Relaxed point defects in Ga2MoO6 (P42/mnm)

Each is one defect in a periodic cell, named by the atoms that it adds and removes. Nearby atoms may have rearranged, and its site needn't be the most stable one. Unless it was free, the lattice is the bulk crystal's, which may come from another functional.

One interstitial Co atom (CoGa20Mo10O60, charge +3), loosely relaxed in r2SCAN:
91
Lattice="4.58 0 -8.8531 9.1599 4.58 0 4.58 -9.1599 0" pbc="T T T"
O 15.037 1.378 -8.852
O 12.366 3.22 -8.851
O 10.493 -3.155 -8.85
Mo 9.471 -0.105 -8.85
O 5.646 -0.753 -7.568
O 8.099 0.767 -7.579
O 12.903 -3.696 -7.451
O 14.582 -0.871 -7.451
Ga 11.481 -6.739 -7.383
O 14.696 -5.478 -7.428
O 10.085 -5.412 -7.436
O 8.231 -3.733 -7.432
Ga 6.828 -2.415 -7.373
Ga 11.51 -2.375 -7.387
Ga 15.979 -2.194 -7.395
O 12.774 0.907 -7.433
O 8.262 -8.29 -7.344
O 10.061 -0.862 -7.342
Ga 11.432 2.284 -7.322
O 7.786 -5.967 -5.863
O 12.402 -5.986 -5.855
Ga 9.156 -4.565 -5.876
Ga 13.75 -4.574 -5.87
O 10.553 -3.183 -5.862
O 15.135 -3.156 -5.872
O 7.734 -1.425 -5.862
O 12.345 -1.395 -5.864
Ga 13.722 0.005 -5.869
O 5.996 1.452 -5.871
O 5.912 -3.174 -5.841
Ga 4.684 0.009 -5.849
Ga 9.072 0.004 -5.836
O 10.469 1.41 -5.832
O 12.418 3.159 -5.845
O 8.219 -8.249 -4.452
Mo 6.856 -6.861 -4.447
Mo 11.43 -6.851 -4.417
O 5.512 -5.498 -4.429
O 10.123 -5.471 -4.436
O 8.225 -3.65 -4.427
O 12.827 -3.64 -4.43
Mo 6.887 -2.28 -4.406
Mo 11.452 -2.281 -4.431
O 5.522 -0.898 -4.404
O 10.07 -0.928 -4.429
O 8.17 0.89 -4.41
O 12.775 0.902 -4.423
Mo 11.474 2.291 -4.44
O 10.148 3.701 -4.445
O 6.003 -7.724 -2.995
O 7.827 -5.973 -3.015
O 12.426 -5.978 -3.023
Ga 4.579 -4.582 -2.981
Ga 9.181 -4.569 -2.989
Ga 13.825 -4.568 -3.023
O 5.948 -3.183 -2.996
O 10.553 -3.175 -2.993
O 3.166 -1.438 -2.983
O 7.765 -1.414 -2.982
O 12.342 -1.388 -2.998
Ga 4.481 0.009 -3.007
Ga 9.156 0.011 -2.985
O 5.901 1.434 -3.011
O 10.498 1.417 -3.003
Ga 6.907 -6.739 -1.482
O 12.84 -3.708 -1.515
Ga 2.251 -2.415 -1.475
Ga 6.909 -2.384 -1.462
Ga 11.384 -2.206 -1.472
O 5.476 -0.859 -1.511
Ga 6.881 2.299 -1.534
O 10.121 -5.479 -1.424
O 5.505 -5.419 -1.426
O 3.651 -3.74 -1.422
O 8.312 -3.701 -1.405
O 9.996 -0.877 -1.407
O 8.2 0.905 -1.427
O 1.061 -0.754 -1.275
O 3.512 0.765 -1.287
O 5.856 -7.637 -0.005
O 3.239 -5.998 -0.008
O 7.86 -5.949 -0.004
Mo 4.574 -4.578 -0.002
Mo 9.229 -4.59 -0.005
Mo 13.423 -4.473 -0.006
O 10.616 -3.231 -0.002
O 3.299 -1.515 0.001
O 7.705 -1.345 -0.003
Co 2.289 0.006 -0.001
Mo 9.087 0.016 0
O 5.948 1.369 -0.004

One interstitial Co atom (CoGa20Mo10O60, charge +1), loosely relaxed in r2SCAN:
91
Lattice="4.58 0 -8.8531 9.1599 4.58 0 4.58 -9.1599 0" pbc="T T T"
O 15.235 -3.208 -8.799
O 7.744 -1.377 -8.849
O 12.339 -1.363 -8.839
Mo 13.755 -0.042 -8.825
O 10.447 1.357 -8.822
O 12.296 3.216 -8.822
O 12.849 -3.702 -7.456
O 8.011 0.864 -7.454
O 8.58 -8.188 -7.355
Ga 11.79 -6.279 -7.378
O 14.585 -5.486 -7.44
O 10.079 -5.397 -7.42
O 8.267 -3.684 -7.436
Ga 6.864 -2.367 -7.402
Ga 11.458 -2.294 -7.4
Ga 16.206 -2.257 -7.376
O 5.405 -1.03 -7.391
O 9.973 -0.853 -7.416
O 14.652 -0.926 -7.441
Co 6.096 0.922 -7.415
O 12.831 0.885 -7.439
Ga 11.385 2.219 -7.378
Ga 9.125 -4.539 -5.873
Ga 13.783 -4.505 -5.865
O 10.544 -3.175 -5.864
O 15.222 -3.194 -5.914
O 12.31 -1.372 -5.875
Ga 9.048 0.031 -5.861
Ga 13.692 -0.011 -5.884
O 12.204 3.123 -5.88
O 7.779 -5.939 -5.834
O 5.955 -3.24 -5.825
O 7.712 -1.393 -5.844
Ga 4.382 -0.183 -5.829
O 10.465 1.371 -5.842
O 12.419 -5.888 -5.732
O 6.082 1.333 -5.688
O 12.834 -3.579 -4.455
O 8.217 -8.25 -4.431
Mo 6.834 -6.867 -4.419
O 5.47 -5.533 -4.446
O 10.067 -5.503 -4.427
O 8.237 -3.62 -4.415
Mo 6.83 -2.31 -4.434
Mo 11.392 -2.256 -4.435
O 5.43 -0.96 -4.424
O 10.031 -0.942 -4.426
O 8.225 0.925 -4.369
O 12.785 0.931 -4.439
Mo 11.355 2.242 -4.376
O 10.078 3.665 -4.391
Mo 6.803 2.266 -4.333
O 5.951 -7.785 -3.052
O 7.78 -5.95 -3.046
Ga 4.558 -4.565 -2.999
Ga 9.159 -4.56 -2.989
Ga 13.638 -4.56 -3.032
O 5.971 -3.206 -2.99
O 10.571 -3.187 -3.022
O 3.16 -1.424 -3.008
O 7.698 -1.385 -2.992
O 12.326 -1.354 -3.011
Ga 4.525 0 -2.985
O 10.527 1.322 -2.995
O 12.347 -5.987 -2.947
Ga 9.089 -0.032 -2.945
O 5.932 1.378 -2.906
Ga 6.921 -6.837 -1.504
O 5.501 -5.45 -1.472
O 12.748 -3.755 -1.46
Ga 6.902 -2.309 -1.453
Ga 11.496 -2.244 -1.471
O 10.094 -5.441 -1.435
O 3.699 -3.681 -1.429
O 8.351 -3.611 -1.425
Ga 2.333 -2.367 -1.443
O 10.022 -0.951 -1.427
O 5.425 -0.941 -1.409
O 3.65 0.88 -1.443
O 8.248 0.876 -1.383
Ga 6.863 2.248 -1.423
O 10.041 3.521 -1.443
O 5.83 -7.838 -0.313
O 7.85 -5.873 -0.157
Mo 9.162 4.432 -0.156
O 3.274 -5.953 -0.019
Mo 4.64 -4.587 -0.033
Mo 9.314 -4.492 -0.038
O 5.971 -3.207 -0.008
Mo 4.566 -0.061 -0.042
O 10.543 1.304 -0.012

One interstitial Co atom (CoGa20Mo10O60, charge +2, atomic moments summing to 1 μB), loosely relaxed in r2SCAN:
91
Lattice="4.58 0 -8.8531 9.1599 4.58 0 4.58 -9.1599 0" pbc="T T T"
O 10.551 -3.214 -8.848
O 15.233 -3.199 -8.797
O 7.753 -1.377 -8.838
O 12.33 -1.366 -8.835
Mo 13.735 -0.026 -8.808
O 15.122 1.315 -8.842
O 10.426 1.361 -8.828
O 12.293 3.201 -8.795
O 8.302 -3.72 -7.454
O 12.835 -3.747 -7.452
O 8.539 -8.209 -7.375
Ga 12.024 -6.217 -7.375
O 10.184 -5.528 -7.448
O 14.546 -5.498 -7.436
Ga 6.859 -2.347 -7.389
Ga 11.481 -2.314 -7.396
Ga 16.185 -2.236 -7.368
O 5.47 -0.938 -7.396
O 14.652 -0.922 -7.444
O 9.916 -0.809 -7.413
O 12.809 0.884 -7.445
O 7.948 0.998 -7.427
Co 5.959 1.062 -7.403
Ga 11.336 2.208 -7.361
Ga 9.19 -4.597 -5.889
Ga 13.804 -4.471 -5.858
O 10.545 -3.179 -5.878
O 15.226 -3.174 -5.92
O 12.308 -1.368 -5.885
Ga 13.701 -0.014 -5.877
Ga 9 0.066 -5.868
O 12.205 3.1 -5.889
O 7.812 -5.954 -5.839
O 5.95 -3.232 -5.84
O 7.708 -1.391 -5.841
Ga 4.396 -0.223 -5.83
O 10.439 1.373 -5.823
O 12.444 -5.888 -5.666
O 6.001 1.35 -5.645
O 12.829 -3.568 -4.455
O 8.197 -8.279 -4.439
Mo 6.852 -6.869 -4.414
O 5.487 -5.532 -4.448
O 10.091 -5.488 -4.413
O 8.239 -3.635 -4.448
Mo 6.848 -2.327 -4.434
Mo 11.38 -2.24 -4.441
O 5.431 -0.98 -4.41
O 10.026 -0.935 -4.441
O 8.194 0.907 -4.351
O 12.789 0.929 -4.435
Mo 11.368 2.238 -4.369
O 10.105 3.679 -4.395
Mo 6.808 2.257 -4.324
O 5.947 -7.781 -3.051
O 7.799 -5.954 -3.055
Ga 13.643 -4.568 -3.062
Ga 4.572 -4.576 -3
Ga 9.164 -4.548 -3.012
O 5.981 -3.219 -2.981
O 10.56 -3.165 -3.024
O 3.155 -1.44 -2.981
O 7.71 -1.405 -2.997
O 12.327 -1.348 -3.015
Ga 4.515 -0.012 -2.999
O 10.519 1.323 -2.993
O 12.35 -5.995 -2.94
Ga 9.1 -0.044 -2.941
O 5.916 1.382 -2.907
Ga 6.911 -6.853 -1.507
O 5.505 -5.466 -1.455
O 12.717 -3.763 -1.473
Ga 6.901 -2.317 -1.452
Ga 11.48 -2.203 -1.477
O 10.138 -5.425 -1.442
O 3.712 -3.703 -1.412
O 8.36 -3.603 -1.429
Ga 2.319 -2.381 -1.432
O 5.438 -0.935 -1.415
O 10.018 -0.937 -1.419
O 3.635 0.865 -1.445
O 8.246 0.872 -1.384
Ga 6.862 2.224 -1.421
O 10.007 3.507 -1.424
O 5.816 -7.883 -0.332
O 7.885 -5.877 -0.218
Mo 9.088 4.441 -0.19
Mo 9.338 -4.48 -0.082
Mo 4.565 -0.081 -0.07
O 3.285 -5.969 -0.013
Mo 4.646 -4.594 -0.021

One interstitial Co atom (CoGa20Mo10O60, charge +4, atomic moments summing to 1 μB), loosely relaxed in r2SCAN:
91
Lattice="4.58 0 -8.8531 9.1599 4.58 0 4.58 -9.1599 0" pbc="T T T"
Mo 13.697 0.003 -8.85
O 12.345 -1.352 -8.839
O 10.582 1.329 -8.827
O 10.683 -8.006 -8.682
O 7.642 -1.157 -8.681
O 8.281 -8.254 -7.473
O 14.643 -5.509 -7.455
O 12.889 -3.705 -7.457
Ga 11.498 -6.594 -7.409
O 10.01 -5.464 -7.437
O 8.315 -3.681 -7.437
Ga 6.815 -2.569 -7.382
Ga 11.468 -2.349 -7.403
Ga 16.01 -2.241 -7.419
O 5.362 -1.021 -7.408
O 10.033 -0.916 -7.449
O 14.61 -0.867 -7.444
Co 6.868 0.001 -7.371
O 12.848 0.938 -7.438
O 8.377 1.014 -7.397
Ga 11.454 2.296 -7.325
O 7.609 -1.175 -6.083
O 6.115 1.173 -6.091
O 7.736 -5.92 -5.867
Ga 9.161 -4.568 -5.904
Ga 13.805 -4.55 -5.891
O 10.593 -3.225 -5.857
O 15.171 -3.172 -5.88
O 12.31 -1.382 -5.866
Ga 4.497 -0.02 -5.877
Ga 9.235 -0.007 -5.856
Ga 13.686 -0.015 -5.87
O 12.335 -5.937 -5.832
O 5.981 -3.234 -5.81
O 10.598 1.362 -5.822
O 12.311 3.196 -5.832
O 8.273 -8.179 -4.477
Mo 6.881 -6.8 -4.456
O 10.077 -5.587 -4.494
O 8.252 -3.557 -4.482
O 5.462 -5.532 -4.417
O 12.871 -3.619 -4.427
Mo 11.447 -2.327 -4.444
O 5.47 -0.972 -4.426
O 10.026 -0.98 -4.425
O 12.834 0.94 -4.4
O 8.249 0.957 -4.437
Mo 6.973 2.343 -4.359
Mo 11.448 2.267 -4.383
O 10.088 3.648 -4.45
Mo 6.766 -2.342 -4.325
O 5.993 1.352 -3.052
O 6.06 -7.762 -2.972
O 7.775 -5.928 -3.044
O 12.364 -5.922 -3.022
Ga 4.51 -4.638 -2.972
Ga 9.19 -4.589 -3.023
Ga 13.873 -4.525 -3.033
O 5.97 -3.259 -2.988
O 10.589 -3.237 -3.018
O 3.169 -1.359 -2.964
O 7.712 -1.376 -3.009
O 12.285 -1.368 -3
Ga 9.142 -0.017 -2.981
Ga 4.512 0.051 -3.038
O 10.534 1.391 -3.007
Ga 6.94 -6.918 -1.457
O 8.337 -3.69 -1.464
O 12.87 -3.584 -1.455
Ga 11.377 -2.202 -1.476
Ga 6.83 2.24 -1.487
O 5.455 -5.561 -1.404
O 10.082 -5.524 -1.441
O 3.691 -3.596 -1.394
Ga 6.973 -2.362 -1.417
Ga 2.243 -2.216 -1.432
O 5.47 -1.007 -1.434
O 9.972 -0.902 -1.437
O 3.768 0.896 -1.409
O 8.236 0.928 -1.428
O 9.995 3.698 -1.426
O 7.786 -5.916 -0.069
Mo 4.579 -4.584 -0.068
Mo 13.518 -4.565 -0.102
Mo 4.791 -0.037 -0.089
O 10.535 1.345 -0.056
O 3.172 -5.903 -0.021
Mo 9.22 -4.573 -0.023
O 5.997 -3.261 -0.02
O 10.564 -3.225 -0.027
O 7.734 3.231 -0.016

One interstitial Co atom (CoGa20Mo10O60, charge +4, atomic moments summing to 1 μB), loosely relaxed in HSE06:
91
Lattice="4.58 0 -8.8531 9.1599 4.58 0 4.58 -9.1599 0" pbc="T T T"
O 12.391 -1.355 -8.83
Mo 13.705 0.041 -8.843
O 10.553 1.327 -8.812
O 10.673 -8.008 -8.693
O 7.657 -1.159 -8.696
O 8.256 -8.265 -7.503
O 14.65 -5.491 -7.476
O 12.887 -3.734 -7.46
O 10.05 -0.917 -7.463
O 14.622 -0.835 -7.457
O 12.838 0.927 -7.456
Ga 11.452 -6.597 -7.412
O 10.004 -5.435 -7.435
O 8.331 -3.7 -7.432
Ga 6.866 -2.575 -7.366
Ga 11.508 -2.351 -7.407
Ga 15.986 -2.235 -7.436
O 5.361 -1 -7.421
Co 6.86 0.001 -7.383
O 8.37 0.981 -7.396
Ga 11.448 2.296 -7.313
O 7.602 -1.167 -6.117
O 6.105 1.149 -6.13
O 7.734 -5.931 -5.858
Ga 9.164 -4.56 -5.903
Ga 13.806 -4.533 -5.882
O 15.157 -3.148 -5.876
Ga 4.5 -0.036 -5.887
Ga 9.216 -0.005 -5.856
Ga 13.683 -0.018 -5.865
O 12.317 -5.968 -5.83
O 5.981 -3.21 -5.804
O 10.607 -3.204 -5.846
O 12.328 -1.394 -5.844
O 10.594 1.374 -5.808
O 12.316 3.171 -5.829
O 8.257 -8.182 -4.507
Mo 6.899 -6.771 -4.473
O 10.092 -5.564 -4.486
O 8.227 -3.561 -4.488
Mo 11.435 -2.349 -4.45
O 10.091 3.65 -4.464
O 5.482 -5.525 -4.416
O 12.853 -3.627 -4.405
O 5.478 -0.984 -4.403
O 10.037 -0.977 -4.438
O 12.829 0.934 -4.399
O 8.232 0.961 -4.417
Mo 11.446 2.254 -4.371
Mo 6.72 -2.366 -4.296
Mo 7.004 2.37 -4.338
O 7.785 -5.951 -3.071
Ga 4.489 0.094 -3.059
O 5.988 1.374 -3.06
O 6.074 -7.729 -2.966
O 12.36 -5.927 -3.029
Ga 4.48 -4.674 -2.983
Ga 9.181 -4.577 -3.038
Ga 13.948 -4.502 -3.038
O 5.951 -3.268 -2.992
O 10.579 -3.203 -3.033
O 3.171 -1.371 -2.985
O 7.709 -1.408 -3.016
O 12.283 -1.38 -2.99
Ga 9.133 -0.049 -2.991
O 10.534 1.4 -3.034
O 8.33 -3.726 -1.469
Ga 11.367 -2.159 -1.468
Ga 6.793 2.203 -1.466
O 9.988 3.715 -1.451
Ga 6.974 -6.961 -1.443
O 5.462 -5.545 -1.376
O 10.083 -5.516 -1.423
O 3.682 -3.596 -1.358
O 12.855 -3.6 -1.426
Ga 7.029 -2.365 -1.39
Ga 2.223 -2.173 -1.415
O 5.493 -1.01 -1.386
O 9.975 -0.863 -1.438
O 3.791 0.87 -1.429
O 8.235 0.919 -1.411
O 7.798 -5.938 -0.062
Mo 4.592 -4.576 -0.089
Mo 13.492 -4.562 -0.1
Mo 4.8 -0.071 -0.079
O 3.187 -5.904 -0.014
Mo 9.229 -4.595 -0.022
O 6.002 -3.252 -0.017
O 10.526 -3.213 -0.043
O 10.526 1.371 -0.041
O 7.746 3.221 -0.027

One interstitial Co atom (CoGa20Mo10O60, charge +3), loosely relaxed in HSE06:
91
Lattice="4.58 0 -8.8531 9.1599 4.58 0 4.58 -9.1599 0" pbc="T T T"
O 7.867 -1.507 -8.851
Mo 9.467 -0.083 -8.852
Mo 13.658 0.019 -8.851
O 10.501 -3.172 -8.846
O 15.031 1.361 -8.847
O 5.64 -0.743 -7.574
O 8.1 0.756 -7.588
O 12.92 -3.708 -7.454
O 14.57 -0.86 -7.459
O 12.776 0.911 -7.452
O 8.273 -8.3 -7.37
Ga 11.482 -6.734 -7.392
O 14.696 -5.477 -7.447
O 10.076 -5.411 -7.448
O 8.244 -3.733 -7.445
Ga 6.828 -2.418 -7.377
Ga 11.526 -2.39 -7.39
Ga 15.97 -2.176 -7.403
O 10.05 -0.852 -7.37
Ga 11.428 2.284 -7.308
O 7.777 -5.969 -5.855
O 12.389 -5.989 -5.85
Ga 9.158 -4.563 -5.874
Ga 13.75 -4.584 -5.861
O 15.148 -3.152 -5.86
O 12.339 -1.4 -5.851
Ga 13.723 0.01 -5.863
O 6.002 1.457 -5.852
O 5.924 -3.172 -5.834
O 10.566 -3.176 -5.849
O 7.732 -1.434 -5.837
Ga 4.689 0.009 -5.845
Ga 9.071 0.004 -5.832
O 10.484 1.41 -5.819
O 12.397 3.155 -5.828
O 8.22 -8.24 -4.452
Mo 6.853 -6.859 -4.452
Mo 11.428 -6.851 -4.421
O 5.519 -5.503 -4.429
O 10.125 -5.481 -4.435
O 8.221 -3.645 -4.428
O 12.823 -3.635 -4.427
Mo 6.892 -2.282 -4.404
Mo 11.453 -2.28 -4.43
O 5.52 -0.906 -4.407
O 10.076 -0.933 -4.43
O 8.176 0.902 -4.414
O 12.773 0.909 -4.421
Mo 11.479 2.287 -4.435
O 10.145 3.688 -4.44
O 6.007 -7.714 -3.02
O 7.815 -5.978 -3.022
O 12.415 -5.979 -3.039
Ga 4.584 -4.582 -2.982
Ga 9.181 -4.573 -2.995
Ga 13.829 -4.568 -3.025
O 5.961 -3.179 -3.003
O 10.558 -3.168 -3.007
O 3.157 -1.446 -3.005
O 7.751 -1.418 -2.995
O 12.333 -1.394 -3.007
Ga 4.472 0.007 -3.014
Ga 9.155 0.019 -2.994
O 5.919 1.434 -3.029
O 10.512 1.419 -3.004
Ga 6.883 2.3 -1.551
Ga 6.904 -6.736 -1.479
O 12.845 -3.72 -1.489
Ga 2.252 -2.419 -1.463
Ga 6.921 -2.402 -1.452
Ga 11.365 -2.188 -1.468
O 5.463 -0.85 -1.489
O 10.121 -5.481 -1.405
O 5.494 -5.418 -1.411
O 3.661 -3.741 -1.408
O 8.325 -3.713 -1.398
O 9.978 -0.861 -1.401
O 8.201 0.907 -1.41
O 1.055 -0.747 -1.268
O 3.512 0.751 -1.283
O 5.869 -7.644 -0.005
O 3.232 -5.979 -0.011
O 7.864 -5.932 -0.008
Mo 4.575 -4.578 -0.002
Mo 9.235 -4.594 -0.006
Mo 13.426 -4.492 -0.007
O 10.598 -3.226 -0.001
O 7.717 -1.347 -0.003
Co 2.286 0.004 -0.001
O 5.941 1.364 -0.005
O 7.792 3.224 0

One interstitial Co atom (CoGa20Mo10O60, charge +2, atomic moments summing to 0.9 μB), loosely relaxed in HSE06:
91
Lattice="4.58 0 -8.8531 9.1599 4.58 0 4.58 -9.1599 0" pbc="T T T"
O 10.493 -3.193 -8.851
O 15.152 -3.193 -8.852
O 7.85 -1.523 -8.851
O 15.026 1.353 -8.851
Mo 18.009 -4.473 -8.849
O 12.376 3.241 -8.844
O 5.639 -0.737 -7.577
O 14.675 -5.442 -7.45
O 12.873 -3.667 -7.453
O 14.558 -0.855 -7.457
O 8.077 0.746 -7.529
O 12.76 0.923 -7.46
O 8.269 -8.286 -7.357
Ga 11.507 -6.737 -7.395
O 10.078 -5.434 -7.443
O 8.258 -3.757 -7.442
Ga 6.832 -2.435 -7.387
Ga 11.434 -2.303 -7.392
Ga 15.962 -2.15 -7.397
O 10.077 -0.886 -7.339
Ga 11.405 2.316 -7.309
O 7.779 -5.987 -5.858
O 12.389 -5.982 -5.85
Ga 9.155 -4.608 -5.868
Ga 13.752 -4.585 -5.868
O 5.931 -3.181 -5.862
O 15.155 -3.155 -5.86
O 7.724 -1.477 -5.852
Ga 9.103 -0.056 -5.872
Ga 13.76 0.018 -5.863
O 10.556 -3.198 -5.82
O 12.358 -1.391 -5.813
Ga 4.676 -0.01 -5.836
O 5.986 1.45 -5.835
O 10.487 1.421 -5.819
O 12.399 3.161 -5.841
Mo 11.46 -2.298 -4.453
O 8.235 -8.257 -4.42
Mo 6.863 -6.889 -4.43
O 5.531 -5.517 -4.429
O 10.133 -5.491 -4.428
O 8.234 -3.665 -4.423
O 12.827 -3.647 -4.426
Mo 6.916 -2.295 -4.391
O 5.53 -0.921 -4.419
O 10.085 -0.944 -4.427
O 8.191 0.887 -4.443
O 12.777 0.902 -4.431
Mo 6.85 2.273 -4.432
Mo 11.48 2.277 -4.441
O 10.147 3.684 -4.443
O 5.988 -7.729 -3.036
O 7.821 -5.977 -3.021
O 12.423 -5.985 -3.021
Ga 4.578 -4.618 -2.99
Ga 9.204 -4.571 -2.986
Ga 13.815 -4.599 -3.022
O 5.949 -3.207 -3.042
O 10.566 -3.159 -2.985
O 3.153 -1.47 -3.012
O 7.766 -1.411 -3.025
O 12.335 -1.403 -2.995
Ga 4.514 -0.055 -2.984
Ga 9.175 0.028 -3.007
O 5.947 1.445 -3.024
O 10.515 1.419 -2.999
Ga 6.926 -6.742 -1.475
O 12.852 -3.713 -1.484
Ga 2.256 -2.426 -1.451
Ga 6.823 -2.321 -1.462
Ga 11.354 -2.157 -1.475
O 5.49 -0.882 -1.525
Ga 6.883 2.346 -1.546
O 5.498 -5.441 -1.415
O 10.105 -5.444 -1.396
O 3.669 -3.754 -1.411
O 8.282 -3.672 -1.395
O 9.968 -0.842 -1.414
O 8.194 0.919 -1.415
O 1.059 -0.744 -1.27
O 3.495 0.746 -1.335
O 5.882 -7.637 -0.004
O 3.225 -5.98 -0.01
O 7.869 -5.926 -0.008
Mo 4.587 -4.58 -0.004
Mo 9.187 -4.519 -0.006
O 7.725 -1.342 -0.008
Co 2.283 -0.002 0
Mo 4.849 0.016 -0.003
Mo 9.041 0.032 -0.001
O 5.953 1.412 -0.009
